Relaxed point defects in Ga2SeS2 (I41md)

Each is one defect in a periodic cell, named by the atoms that it adds and removes. Nearby atoms may have rearranged, and its site needn't be the most stable one. Unless it was free, the lattice is the bulk crystal's, which may come from another functional.

One S vacancy (Ga20S19Se10, charge +2), loosely relaxed in r2SCAN+rVV10:
49
Lattice="0 0 -10.3531 10.2824 3.4275 -5.1766 3.4275 -10.2824 -5.1766" pbc="T T T"
Ga 11.846 -3.135 -18.026
Se 10.257 -6.891 -16.94
S 11.988 -3.461 -15.847
S 8.594 -3.393 -15.816
Ga 10.233 -5.032 -15.507
Ga 10.268 -1.811 -15.459
Ga 10.305 1.982 -15.406
Se 6.929 -0.02 -14.477
Se 6.842 -6.761 -14.375
S 3.364 -5.33 -13.409
S 10.29 -5.208 -13.23
S 10.302 -1.68 -13.211
S 10.269 1.78 -13.152
Ga 5.098 -0.043 -13.029
Ga 8.723 0.024 -12.957
Ga 11.686 -7.046 -12.855
Ga 8.701 -6.878 -12.931
Ga 5.378 -6.118 -12.725
Se 6.897 -3.648 -11.756
S 5.132 -0.078 -10.742
S 8.507 -0.089 -10.688
S 8.587 -6.983 -10.648
S 5.15 -6.876 -10.632
S 12.025 -6.732 -10.616
S 1.715 0.156 -10.593
Ga 6.844 -8.521 -10.403
Ga 6.793 -1.659 -10.405
Ga 6.821 1.497 -10.369
Ga 6.952 -5.417 -10.169
Se 10.224 -3.455 -9.24
Se 3.406 -3.406 -9.227
Se 3.458 -9.881 -8.764
S 6.895 -8.672 -8.123
S 6.818 -1.782 -8.126
S 6.744 1.6 -8.071
S 6.868 -5.201 -7.94
Ga 5.258 -3.479 -7.782
Ga 1.559 -3.368 -7.758
Ga 8.374 -3.446 -7.729
Se 3.391 -6.621 -7.005
Se 3.386 -0.069 -6.666
Se 10.31 0.096 -6.504
Ga 3.439 -8.823 -6.307
S 5.13 -3.463 -5.502
S 1.706 -3.421 -5.478
Ga 3.399 -4.999 -5.335
Ga 3.438 -1.893 -5.197
S 3.565 -1.84 -2.903
Ga 2.08 -0.194 -2.465

One S vacancy (Ga20S19Se10, charge -2), loosely relaxed in r2SCAN+rVV10:
49
Lattice="0 0 -10.3531 10.2824 3.4275 -5.1766 3.4275 -10.2824 -5.1766" pbc="T T T"
Ga 12.093 -3.834 -18.507
Se 10.409 -6.86 -16.957
S 11.967 -3.481 -16.11
S 8.587 -3.424 -15.88
Ga 10.355 -1.879 -15.655
Ga 10.323 -4.977 -15.543
Ga 10.294 1.933 -15.5
Ga 3.437 -8.493 -14.852
Se 7.115 -6.626 -14.507
Se 6.845 -0.009 -14.387
Ga 5.041 -7.237 -13.354
S 3.416 -5.382 -13.299
S 10.402 -5.077 -13.254
S 10.302 -1.676 -13.34
S 10.255 1.74 -13.203
Ga 8.809 -6.767 -12.953
Ga 8.714 -0.006 -12.96
Ga 4.994 0.014 -12.93
Ga 11.946 -6.769 -12.829
Se 6.652 -3.39 -11.798
S 5.171 -6.981 -10.933
S 8.548 -6.797 -10.675
S 8.539 -0.035 -10.678
S 5.159 0.063 -10.652
S 12.044 -6.817 -10.574
Ga 6.735 -5.324 -10.452
S 1.718 0.022 -10.547
Ga 6.862 -8.419 -10.382
Ga 6.815 -1.568 -10.324
Ga 6.885 1.597 -10.312
Se 10.041 -3.188 -9.341
Se 3.372 -3.411 -9.225
S 6.753 -5.13 -8.152
S 6.877 -8.56 -8.089
S 6.741 -1.701 -8.048
S 6.947 1.784 -8.04
Ga 5.212 -3.436 -7.769
Ga 8.34 -3.413 -7.81
Ga 1.549 -3.395 -7.748
Se 3.511 -0.053 -6.57
Se 10.281 0.071 -6.608
Se 3.426 -6.977 -6.463
S 5.108 -3.462 -5.493
S 1.717 -3.436 -5.478
Ga 3.407 -5.065 -5.152
Ga 3.426 -1.898 -5.111
Se 0.068 -0.014 -3.948
S 3.433 -1.707 -2.835
Ga 1.872 0.049 -2.442

One S vacancy (Ga20S19Se10, charge +1, atomic moments summing to 0.6 μB), loosely relaxed in r2SCAN+rVV10:
49
Lattice="0 0 -10.3531 10.2824 3.4275 -5.1766 3.4275 -10.2824 -5.1766" pbc="T T T"
Ga 11.829 -3.117 -18.057
Se 10.362 -6.856 -16.952
S 11.959 -3.424 -15.855
S 8.569 -3.408 -15.808
Ga 10.232 -5.017 -15.511
Ga 10.241 -1.813 -15.451
Ga 10.296 1.986 -15.412
Se 6.887 -7.187 -14.449
Se 6.94 -0.001 -14.427
S 3.381 -5.428 -13.44
S 10.229 -5.219 -13.236
S 10.296 -1.661 -13.197
S 10.284 1.801 -13.156
Ga 8.67 -6.953 -12.965
Ga 5.103 -0.019 -12.982
Ga 8.735 0.052 -12.907
Ga 11.678 -6.998 -12.84
Ga 5.609 -5.965 -12.843
Se 6.682 -3.634 -11.751
S 5.131 -6.958 -10.736
S 8.553 -6.954 -10.672
S 5.161 0.002 -10.701
S 12.032 -6.701 -10.601
S 8.565 0.014 -10.641
S 1.716 0.143 -10.603
Ga 6.818 -8.509 -10.432
Ga 6.852 -1.61 -10.369
Ga 6.85 1.554 -10.355
Ga 6.826 -5.441 -10.216
Se 10.179 -3.525 -9.232
Se 3.404 -3.391 -9.22
Se 3.451 -9.854 -8.756
S 6.899 -8.668 -8.137
S 6.823 -1.759 -8.058
S 6.816 1.597 -8.051
S 6.822 -5.208 -7.967
Ga 5.26 -3.461 -7.776
Ga 8.336 -3.47 -7.727
Ga 1.566 -3.35 -7.75
Se 3.368 -6.614 -7.022
Se 3.447 -0.103 -6.649
Se 10.29 0.097 -6.5
Ga 3.453 -8.803 -6.297
S 5.125 -3.505 -5.491
S 1.712 -3.404 -5.471
Ga 3.37 -5.022 -5.315
Ga 3.473 -1.906 -5.165
S 3.576 -1.834 -2.867
Ga 2.085 -0.177 -2.48

One S vacancy (Ga20S19Se10, charge -3, atomic moments summing to 0.6 μB), loosely relaxed in r2SCAN+rVV10:
49
Lattice="0 0 -10.3531 10.2824 3.4275 -5.1766 3.4275 -10.2824 -5.1766" pbc="T T T"
Ga 12.034 -4.016 -18.444
Se 10.586 -6.756 -16.994
S 12.013 -3.401 -15.991
S 8.613 -3.394 -15.87
Ga 10.383 -1.859 -15.62
Ga 10.373 -4.921 -15.529
Ga 10.285 1.927 -15.516
Ga 3.407 -8.514 -14.965
Se 7.096 -6.502 -14.498
Se 6.845 0 -14.372
Ga 5.042 -7.363 -13.321
S 3.389 -5.488 -13.316
S 10.293 -1.673 -13.306
S 10.416 -5.095 -13.24
S 10.26 1.739 -13.215
Ga 8.788 -6.753 -12.972
Ga 11.915 -6.839 -12.865
Ga 4.979 -0.021 -12.93
Ga 8.717 -0.003 -12.941
Se 6.665 -3.372 -11.772
S 5.163 -6.924 -10.851
S 8.549 -6.798 -10.682
S 5.125 0.046 -10.662
S 8.523 -0.007 -10.67
S 11.991 -6.895 -10.624
S 1.718 -0.008 -10.592
Ga 6.836 -8.389 -10.374
Ga 6.749 -5.311 -10.426
Ga 6.841 1.646 -10.382
Ga 6.815 -1.543 -10.304
Se 10.06 -3.05 -9.316
Se 3.393 -3.359 -9.201
S 6.863 -8.592 -8.088
S 6.817 -5.116 -8.123
S 6.884 1.769 -8.083
S 6.73 -1.692 -8.029
Ga 8.372 -3.369 -7.802
Ga 5.236 -3.465 -7.746
Ga 1.554 -3.401 -7.741
Se 3.433 -6.924 -6.58
Se 3.443 -0.032 -6.566
Se 10.287 0.062 -6.607
S 5.115 -3.484 -5.478
S 1.729 -3.439 -5.478
Ga 3.402 -5.107 -5.142
Ga 3.444 -1.908 -5.135
Se 0.052 -0.066 -3.977
S 3.432 -1.743 -2.858
Ga 1.86 -0.002 -2.477

One Se vacancy (Ga20S20Se9, charge +2), loosely relaxed in r2SCAN+rVV10:
49
Lattice="0 0 -10.3531 10.2824 3.4275 -5.1766 3.4275 -10.2824 -5.1766" pbc="T T T"
Ga 12.065 -3.393 -18.097
Se 10.364 -6.799 -17.036
S 8.596 -3.406 -15.861
S 12.004 -3.435 -15.805
Ga 10.302 -4.978 -15.571
Ga 10.311 -1.865 -15.482
Ga 10.353 1.776 -15.478
Se 6.5 -6.816 -14.681
Se 7.215 -0.053 -14.683
Ga 8.316 -6.827 -13.304
S 9.958 -5.122 -13.29
Ga 5.4 -0.038 -13.301
S 3.332 -8.546 -13.206
S 3.346 -5.111 -13.203
S 10.365 -1.75 -13.201
S 10.381 1.686 -13.207
Ga 4.87 -6.831 -12.955
Ga 8.842 -0.029 -12.957
Ga 10.801 -6.909 -12.195
Se 6.859 -3.428 -11.821
S 8.488 -6.892 -10.976
S 5.226 0.033 -10.971
S 5.192 -6.864 -10.686
S 8.521 0.013 -10.689
Ga 6.804 -8.507 -10.439
S 12.031 -6.919 -10.402
Ga 6.859 -5.251 -10.359
Ga 6.858 -1.605 -10.359
S 1.686 0.058 -10.394
Ga 6.906 1.65 -10.445
Se 3.456 -3.482 -9.243
Se 10.26 -3.39 -9.244
S 7.258 -8.521 -8.19
S 6.46 1.662 -8.194
S 6.904 -5.148 -8.097
S 6.814 -1.713 -8.098
Ga 5.292 -3.47 -7.784
Ga 8.425 -3.392 -7.784
Ga 1.647 -3.469 -7.748
Se 3.346 -0.058 -6.681
Se 3.334 -6.853 -6.601
Se 10.377 -0.006 -6.606
S 1.706 -3.424 -5.457
S 5.116 -3.447 -5.508
Ga 3.405 -1.879 -5.217
Ga 3.363 -8.638 -5.124
Ga 3.4 -4.991 -5.13
S 3.754 -1.737 -2.935
Ga 2.916 0.052 -1.835

One Se vacancy (Ga20S20Se9, charge +1, atomic moments summing to 0.5 μB), loosely relaxed in r2SCAN+rVV10:
49
Lattice="0 0 -10.3531 10.2824 3.4275 -5.1766 3.4275 -10.2824 -5.1766" pbc="T T T"
Ga 12.068 -3.396 -18.11
Se 10.282 -6.813 -16.993
S 8.542 -3.379 -15.859
S 11.946 -3.427 -15.835
Ga 10.216 -4.97 -15.534
Ga 10.271 -1.846 -15.512
Ga 10.21 1.847 -15.477
Se 7.102 -0.031 -14.64
Se 6.765 -6.856 -14.424
S 10.197 -5.151 -13.263
S 3.33 -8.544 -13.232
S 3.381 -5.141 -13.232
S 10.319 -1.727 -13.23
Ga 5.306 -0.02 -13.221
S 10.282 1.709 -13.205
Ga 8.633 -6.851 -12.995
Ga 11.77 -6.896 -13
Ga 8.769 -0.03 -12.963
Ga 4.932 -6.863 -12.945
Se 6.856 -3.479 -11.813
S 5.165 -0.018 -10.911
S 5.114 -6.886 -10.657
S 8.519 -6.89 -10.713
S 11.966 -6.873 -10.674
S 8.473 -0.002 -10.706
Ga 6.808 -8.448 -10.418
Ga 6.831 -1.633 -10.38
S 1.651 0.048 -10.374
Ga 6.806 1.612 -10.4
Ga 6.834 -5.318 -10.346
Se 3.404 -3.442 -9.244
Se 10.237 -3.387 -9.229
S 7.122 -8.545 -8.126
S 6.838 -5.14 -8.075
S 6.783 -1.719 -8.113
S 6.724 1.685 -8.134
Ga 5.25 -3.455 -7.795
Ga 1.577 -3.425 -7.767
Ga 8.385 -3.404 -7.783
Se 3.388 -0.022 -6.66
Se 3.362 -6.847 -6.612
Se 10.334 0.035 -6.594
S 1.686 -3.414 -5.474
S 5.088 -3.433 -5.517
Ga 3.389 -4.994 -5.152
Ga 3.385 -1.863 -5.221
Ga 3.286 -8.664 -5.149
S 3.675 -1.756 -2.926
Ga 2.726 0.004 -1.897

One Ga vacancy (Ga19S20Se10, charge -3), relaxed in r2SCAN+rVV10:
49
Lattice="0 0 -10.3531 10.2824 3.4275 -5.1766 3.4275 -10.2824 -5.1766" pbc="T T T"
Ga 12.175 -3.566 -18.175
Se 10.271 -6.834 -16.982
S 11.964 -3.436 -15.864
S 8.57 -3.428 -15.824
Ga 10.272 2.031 -15.555
Ga 10.277 -4.983 -15.527
Ga 10.286 -1.851 -15.535
Se 6.843 -6.785 -14.379
Se 6.883 0.032 -14.407
S 3.432 -8.547 -13.418
S 10.298 -5.156 -13.261
S 10.297 1.724 -13.256
S 10.288 -1.699 -13.242
S 3.36 -5.127 -13.141
Ga 4.899 -6.935 -13.007
Ga 8.715 -6.845 -12.973
Ga 5.012 -0.004 -12.988
Ga 8.746 0.041 -12.966
Ga 11.887 -6.867 -12.832
Se 6.891 -3.377 -11.77
S 5.156 -6.807 -10.692
S 8.555 -6.843 -10.695
S 1.859 -0.215 -10.66
S 5.176 0.015 -10.719
S 8.566 0.03 -10.699
S 11.943 -6.899 -10.649
Ga 6.825 -8.386 -10.357
Ga 6.872 -5.266 -10.381
Ga 6.86 1.582 -10.381
Ga 6.87 -1.557 -10.254
Se 10.224 -3.458 -9.16
Se 3.486 -3.362 -9.152
Se 10.291 3.386 -9.155
S 6.834 -8.612 -8.096
S 6.961 -5.187 -8.108
S 6.841 -1.657 -8.054
S 6.832 1.74 -8.128
Ga 1.566 -3.408 -7.806
Ga 8.316 -3.29 -7.755
Ga 4.8 -4.544 -7.566
Se 3.683 -6.488 -6.657
Se 3.456 0.107 -6.699
Se 10.173 0.016 -6.552
S 5.157 -3.385 -5.553
S 1.726 -3.284 -5.511
Ga 3.509 -1.793 -5.332
Ga 3.403 -4.85 -5.017
S 3.507 -1.701 -3.053
Ga 1.85 -0.083 -2.493

One Ga vacancy (Ga19S20Se10, charge -2, atomic moments summing to 0.7 μB), relaxed in r2SCAN+rVV10:
49
Lattice="0 0 -10.3531 10.2824 3.4275 -5.1766 3.4275 -10.2824 -5.1766" pbc="T T T"
Ga 12.189 -3.563 -18.135
Se 10.264 -6.867 -16.959
S 8.558 -3.44 -15.809
S 11.968 -3.441 -15.827
Ga 10.262 1.83 -15.561
Ga 10.267 -4.991 -15.541
Ga 10.277 -1.896 -15.502
Se 6.874 -6.831 -14.356
Se 6.848 0.056 -14.388
S 3.438 -8.573 -13.31
S 10.326 -5.161 -13.27
S 10.278 1.697 -13.286
S 10.257 -1.712 -13.217
S 3.381 -5.141 -13.125
Ga 4.92 -6.947 -12.99
Ga 11.932 -6.858 -13.006
Ga 8.743 -6.841 -12.944
Ga 4.984 0.02 -12.948
Ga 8.706 0.014 -12.943
Se 6.875 -3.377 -11.766
S 12.312 -6.678 -10.806
S 1.535 0.022 -10.8
S 5.204 -6.8 -10.685
S 8.621 -6.827 -10.666
S 5.119 0.003 -10.673
S 8.528 0.013 -10.683
Ga 6.877 -8.369 -10.361
Ga 6.903 -5.254 -10.364
Ga 6.829 1.56 -10.341
Ga 6.831 -1.58 -10.232
Se 10.293 3.373 -9.366
Se 3.455 -3.36 -9.144
Se 10.247 -3.442 -9.136
S 6.815 -8.593 -8.097
S 6.965 -5.178 -8.093
S 6.884 1.738 -8.072
S 6.829 -1.666 -8.032
Ga 1.558 -3.447 -7.77
Ga 8.322 -3.29 -7.745
Ga 4.806 -4.519 -7.552
Se 3.681 -6.47 -6.662
Se 3.49 0.1 -6.677
Se 10.171 -0.053 -6.602
S 5.15 -3.384 -5.522
S 1.711 -3.286 -5.484
Ga 3.502 -1.802 -5.308
Ga 3.398 -4.859 -5
S 3.464 -1.689 -3.005
Ga 1.814 -0.053 -2.675

One interstitial S atom (Ga20S21Se10, charge -2), loosely relaxed in r2SCAN+rVV10:
51
Lattice="0 0 -10.3531 10.2824 3.4275 -5.1766 3.4275 -10.2824 -5.1766" pbc="T T T"
Ga 12.113 -3.51 -18.114
Se 10.257 -6.739 -16.837
S 8.569 -3.374 -15.86
S 11.972 -3.38 -15.844
Ga 10.262 -1.813 -15.575
Ga 10.3 1.854 -15.5
Ga 10.25 -4.925 -15.375
Se 6.825 -6.833 -14.399
Se 6.892 1.521 -13.958
S 6.784 -1.663 -13.766
S 3.444 -8.587 -13.279
S 3.37 -5.195 -13.267
S 10.253 -1.675 -13.326
S 10.335 1.683 -13.271
S 10.259 -5.104 -13.098
Ga 5.264 -0.079 -13.136
Ga 8.385 -0.134 -13.12
Ga 11.82 -6.857 -12.978
Ga 8.691 -6.837 -12.956
Ga 4.984 -6.85 -12.926
Se 6.831 -3.638 -11.644
S 8.527 -0.061 -10.756
S 5.138 -0.035 -10.766
S 5.108 -6.989 -10.658
S 8.506 -6.973 -10.7
S 12.045 -6.837 -10.714
S 1.723 -0.013 -10.716
Ga 6.827 -8.548 -10.386
Ga 6.818 -1.609 -10.439
Ga 6.842 1.513 -10.446
Ga 6.823 -5.438 -10.175
Se 3.435 -3.542 -9.231
Se 10.263 -3.541 -9.218
Se 10.244 3.4 -9.248
S 6.833 -8.681 -8.143
S 6.836 -1.826 -8.13
S 6.822 1.738 -8.137
S 6.847 -5.271 -7.894
Ga 5.282 -3.524 -7.781
Ga 8.399 -3.525 -7.769
Ga 1.532 -3.44 -7.82
Se 3.396 -0.105 -6.664
Se 10.275 0.04 -6.655
Se 3.427 -6.881 -6.638
S 1.68 -3.494 -5.532
S 5.08 -3.497 -5.514
Ga 3.468 -8.739 -5.21
Ga 3.378 -5.034 -5.195
Ga 3.381 -1.926 -5.176
S 3.375 -1.741 -2.939
Ga 1.857 -0.053 -2.649

One interstitial S atom (Ga20S21Se10, charge -1, atomic moments summing to 0.7 μB), loosely relaxed in r2SCAN+rVV10:
51
Lattice="0 0 -10.3531 10.2824 3.4275 -5.1766 3.4275 -10.2824 -5.1766" pbc="T T T"
Ga 12.118 -3.494 -18.125
Se 10.229 -6.809 -16.903
S 8.571 -3.427 -15.861
S 11.973 -3.418 -15.851
Ga 10.26 -1.851 -15.557
Ga 10.265 -4.971 -15.46
Ga 10.282 1.836 -15.522
Se 6.828 -6.852 -14.402
S 6.822 -1.525 -13.782
S 3.434 -8.594 -13.274
S 3.384 -5.193 -13.268
S 10.274 -1.705 -13.297
S 10.299 1.656 -13.273
S 10.262 -5.146 -13.185
Ga 8.69 -6.862 -12.958
Ga 11.826 -6.877 -12.975
Ga 5.135 -0.093 -13.026
Ga 8.525 -0.076 -13.026
Ga 4.98 -6.868 -12.941
Se 6.907 -3.562 -11.683
S 5.11 -6.95 -10.666
S 8.511 -6.927 -10.688
S 12.033 -6.845 -10.708
S 1.706 -0.033 -10.705
S 5.132 -0.045 -10.703
S 8.534 -0.025 -10.704
Ga 6.827 -8.514 -10.361
Ga 6.84 -1.594 -10.384
Ga 6.825 1.525 -10.398
Ga 6.813 -5.403 -10.25
Se 10.241 3.382 -9.253
Se 3.436 -3.502 -9.24
Se 10.268 -3.517 -9.227
S 6.808 -8.662 -8.108
S 6.844 -1.793 -8.093
S 6.822 1.713 -8.104
S 6.84 -5.226 -7.976
Ga 1.551 -3.454 -7.817
Ga 5.277 -3.493 -7.781
Ga 8.406 -3.501 -7.779
Se 3.425 -6.885 -6.636
Se 3.401 -0.07 -6.644
Se 10.264 0.001 -6.645
S 1.691 -3.477 -5.531
S 5.085 -3.488 -5.514
Ga 3.459 -8.739 -5.201
Ga 3.381 -5.035 -5.195
Ga 3.39 -1.912 -5.184
Se 6.838 1.315 -3.753
S 3.378 -1.737 -2.93
Ga 1.831 -0.048 -2.638

One interstitial Se atom (Ga20S20Se11, charge -2), loosely relaxed in r2SCAN+rVV10:
51
Lattice="0 0 -10.3531 10.2824 3.4275 -5.1766 3.4275 -10.2824 -5.1766" pbc="T T T"
Ga 12.115 -3.523 -18.108
Se 10.27 -6.73 -16.812
S 8.592 -3.392 -15.872
S 11.987 -3.372 -15.839
Ga 10.267 -1.814 -15.573
Ga 10.298 1.851 -15.511
Ga 10.276 -4.924 -15.343
Se 13.653 -6.859 -14.425
Se 6.827 -6.823 -14.4
Se 6.778 -1.669 -13.913
Se 6.892 1.581 -13.904
S 3.452 -8.594 -13.276
S 3.364 -5.203 -13.278
S 10.277 -1.678 -13.324
S 10.345 1.677 -13.278
S 10.253 -5.093 -13.064
Ga 8.428 -0.072 -13.117
Ga 5.24 -0.023 -13.117
Ga 8.689 -6.831 -12.951
Ga 11.812 -6.849 -12.966
Ga 4.984 -6.848 -12.93
Se 6.834 -3.634 -11.641
S 5.108 -6.99 -10.661
S 8.506 -6.982 -10.694
S 12.04 -6.845 -10.704
S 8.532 -0.056 -10.749
S 1.719 -0.014 -10.719
S 5.137 -0.031 -10.749
Ga 6.823 -8.554 -10.399
Ga 6.823 -1.604 -10.433
Ga 6.846 1.517 -10.434
Ga 6.826 -5.443 -10.175
Se 10.274 -3.557 -9.226
Se 3.448 -3.526 -9.249
S 6.819 -8.693 -8.151
S 6.85 -1.832 -8.126
S 6.82 1.742 -8.125
S 6.848 -5.278 -7.894
Ga 5.287 -3.525 -7.79
Ga 8.412 -3.54 -7.777
Ga 1.553 -3.448 -7.831
Se 3.394 -0.121 -6.659
Se 10.262 0.035 -6.658
Se 3.413 -6.898 -6.647
S 1.67 -3.5 -5.543
S 5.058 -3.522 -5.529
Ga 3.462 -8.745 -5.207
Ga 3.355 -5.052 -5.207
Ga 3.37 -1.937 -5.158
S 3.332 -1.763 -2.923
Ga 1.837 -0.069 -2.653

One interstitial Se atom (Ga20S20Se11, charge -1, atomic moments summing to 0.7 μB), loosely relaxed in r2SCAN+rVV10:
51
Lattice="0 0 -10.3531 10.2824 3.4275 -5.1766 3.4275 -10.2824 -5.1766" pbc="T T T"
Ga 12.119 -3.504 -18.118
Se 10.224 -6.8 -16.865
S 8.589 -3.442 -15.868
S 11.988 -3.41 -15.844
Ga 10.266 -1.852 -15.547
Ga 10.283 1.835 -15.525
Ga 10.289 -4.963 -15.428
Se 6.827 -6.848 -14.407
Se 6.824 -1.493 -13.999
Se 6.845 1.425 -13.969
S 3.437 -8.6 -13.271
S 3.379 -5.201 -13.276
S 10.302 -1.705 -13.289
S 10.324 1.659 -13.274
S 10.259 -5.137 -13.154
Ga 8.687 -6.857 -12.96
Ga 11.816 -6.875 -12.964
Ga 5.105 -0.059 -13.017
Ga 8.565 -0.028 -13.014
Ga 4.98 -6.869 -12.945
Se 6.879 -3.566 -11.698
S 5.111 -6.954 -10.671
S 8.509 -6.929 -10.691
S 12.03 -6.854 -10.699
S 5.131 -0.053 -10.696
S 1.703 -0.032 -10.708
S 8.538 -0.037 -10.693
Ga 6.828 -8.516 -10.371
Ga 6.84 -1.604 -10.391
Ga 6.829 1.514 -10.389
Ga 6.813 -5.402 -10.258
Se 3.449 -3.493 -9.253
Se 10.224 3.39 -9.253
Se 10.276 -3.532 -9.229
S 6.795 -8.667 -8.114
S 6.854 -1.803 -8.098
S 6.817 1.713 -8.096
S 6.842 -5.234 -7.983
Ga 1.575 -3.46 -7.821
Ga 5.283 -3.498 -7.788
Ga 8.413 -3.515 -7.785
Se 3.409 -6.901 -6.645
Se 3.409 -0.082 -6.638
Se 10.252 -0.004 -6.639
S 1.684 -3.483 -5.535
S 5.067 -3.517 -5.523
Ga 3.452 -8.745 -5.199
Ga 3.36 -5.055 -5.203
Ga 3.385 -1.923 -5.171
S 3.346 -1.749 -2.918
Ga 1.813 -0.058 -2.641

One interstitial Ga atom (Ga21S20Se10, charge +3), relaxed in r2SCAN+rVV10:
51
Lattice="0 0 -10.3531 10.2824 3.4275 -5.1766 3.4275 -10.2824 -5.1766" pbc="T T T"
Ga 12.127 -3.535 -18.126
Se 10.266 -6.81 -17.041
S 12.033 -3.466 -15.852
S 8.688 -3.431 -15.811
Ga 10.293 1.845 -15.574
Ga 10.431 -5.078 -15.486
Ga 10.466 -1.8 -15.501
Se 6.849 -6.142 -14.315
Ga 6.838 -3.453 -14.257
Se 6.852 -0.753 -14.324
S 3.53 -8.551 -13.296
S 10.172 1.665 -13.298
S 3.285 -5.127 -13.234
S 10.396 -5.114 -13.224
S 10.411 -1.755 -13.233
Ga 11.881 -6.928 -12.966
Ga 4.913 -6.73 -12.95
Ga 4.919 -0.174 -12.956
Ga 8.789 -6.725 -12.943
Ga 8.781 -0.151 -12.946
Se 7.136 -3.441 -11.696
S 5.143 -6.885 -10.688
S 8.567 -6.923 -10.689
S 11.996 -6.908 -10.695
S 1.696 0.018 -10.686
S 5.132 -0.003 -10.698
S 8.559 0.038 -10.684
Ga 6.847 -8.502 -10.435
Ga 6.833 1.615 -10.447
Ga 6.863 -5.422 -10.313
Ga 6.858 -1.462 -10.312
Se 10.283 3.398 -9.262
Se 10.272 -3.563 -9.211
Se 3.433 -3.333 -9.217
S 6.938 -8.658 -8.159
S 6.754 1.757 -8.168
S 6.822 -5.157 -8.043
S 6.877 -1.733 -8.045
Ga 8.406 -3.47 -7.802
Ga 1.571 -3.354 -7.781
Ga 5.294 -3.42 -7.806
Se 3.396 -0.076 -6.676
Se 3.365 -6.859 -6.643
Se 10.331 -0.028 -6.645
S 5.001 -3.455 -5.46
S 1.658 -3.426 -5.505
Ga 3.395 -8.734 -5.221
Ga 3.223 -5.089 -5.148
Ga 3.251 -1.813 -5.124
S 3.311 -1.788 -2.862
Ga 1.818 0.023 -2.6

One interstitial Ga atom (Ga21S20Se10, charge +1), relaxed in r2SCAN+rVV10:
51
Lattice="0 0 -10.3531 10.2824 3.4275 -5.1766 3.4275 -10.2824 -5.1766" pbc="T T T"
Ga 12.122 -3.463 -18.071
Se 10.186 -6.811 -16.989
S 8.579 -3.415 -15.817
S 11.98 -3.429 -15.793
Ga 10.249 1.848 -15.552
Ga 10.29 -5.004 -15.495
Ga 10.299 -1.835 -15.519
Se 6.847 -6.603 -14.36
Se 6.838 -0.184 -14.39
Ga 6.485 -3.371 -13.918
S 3.362 -5.133 -13.281
S 10.229 1.717 -13.278
S 3.457 -8.553 -13.242
S 10.29 -5.152 -13.222
S 10.27 -1.698 -13.247
Ga 4.956 -6.802 -12.956
Ga 4.947 -0.033 -12.98
Ga 11.838 -6.885 -12.949
Ga 8.707 -6.835 -12.911
Ga 8.702 0.004 -12.933
Se 7.611 -3.426 -11.337
S 11.979 -6.874 -10.672
S 5.147 -6.789 -10.676
S 1.676 -0.013 -10.676
S 5.136 -0.046 -10.702
S 8.549 0.126 -10.655
S 8.564 -6.981 -10.634
Ga 6.775 -8.459 -10.374
Ga 6.775 1.618 -10.383
Ga 6.94 -5.389 -10.229
Ga 6.924 -1.459 -10.239
Se 3.322 -3.404 -9.372
Se 10.255 3.401 -9.231
Se 10.258 -3.485 -9.137
S 6.821 -8.608 -8.095
S 6.793 1.726 -8.105
S 6.775 -5.157 -7.984
Ga 5.191 -3.435 -7.965
S 6.778 -1.713 -7.993
Ga 1.537 -3.397 -7.82
Ga 8.347 -3.438 -7.753
Se 3.295 0.004 -6.667
Se 3.35 -6.894 -6.638
Se 10.239 -0.012 -6.636
S 4.911 -3.443 -5.712
S 1.611 -3.436 -5.534
Ga 3.395 -8.728 -5.172
Ga 3.265 -5.045 -5.211
Ga 3.273 -1.843 -5.226
S 3.389 -1.735 -2.948
Ga 1.812 -0.021 -2.594

One interstitial Ga atom (Ga21S20Se10, charge +2, atomic moments summing to 0.7 μB), relaxed in r2SCAN+rVV10:
51
Lattice="0 0 -10.3531 10.2824 3.4275 -5.1766 3.4275 -10.2824 -5.1766" pbc="T T T"
Ga 12.131 -3.509 -18.138
Se 10.272 -6.827 -17.025
S 12.034 -3.451 -15.858
S 8.699 -3.427 -15.887
Ga 10.285 1.843 -15.566
Ga 10.401 -5.051 -15.509
Ga 10.422 -1.812 -15.529
Se 6.855 -6.374 -14.342
Se 6.855 -0.518 -14.347
Ga 6.817 -3.453 -14.221
S 3.5 -8.563 -13.281
S 3.335 -5.142 -13.259
S 10.363 -1.742 -13.257
S 10.204 1.676 -13.29
S 10.352 -5.128 -13.241
Ga 11.873 -6.901 -12.961
Ga 4.947 -0.125 -12.95
Ga 4.946 -6.78 -12.948
Ga 8.757 -6.774 -12.934
Ga 8.753 -0.101 -12.936
Se 7.142 -3.441 -11.552
S 5.147 -6.887 -10.675
S 8.571 -6.936 -10.667
S 12 -6.894 -10.689
S 1.699 0.002 -10.684
S 5.134 0.004 -10.681
S 8.559 0.048 -10.666
Ga 6.843 -8.496 -10.408
Ga 6.831 1.611 -10.412
Ga 6.873 -5.423 -10.256
Ga 6.864 -1.461 -10.255
Se 3.414 -3.373 -9.275
Se 10.287 -3.53 -9.247
Se 10.284 3.401 -9.249
S 6.906 -8.645 -8.13
S 6.79 1.746 -8.133
S 6.829 -5.167 -8
S 6.863 -1.724 -8.001
Ga 5.279 -3.431 -7.859
Ga 8.414 -3.46 -7.838
Ga 1.571 -3.381 -7.804
Se 3.388 -0.055 -6.671
Se 10.321 -0.014 -6.656
Se 3.373 -6.878 -6.648
S 4.977 -3.458 -5.563
S 1.653 -3.437 -5.523
Ga 3.41 -8.736 -5.205
Ga 3.26 -5.075 -5.177
Ga 3.281 -1.837 -5.161
S 3.354 -1.775 -2.891
Ga 1.832 -0.002 -2.6
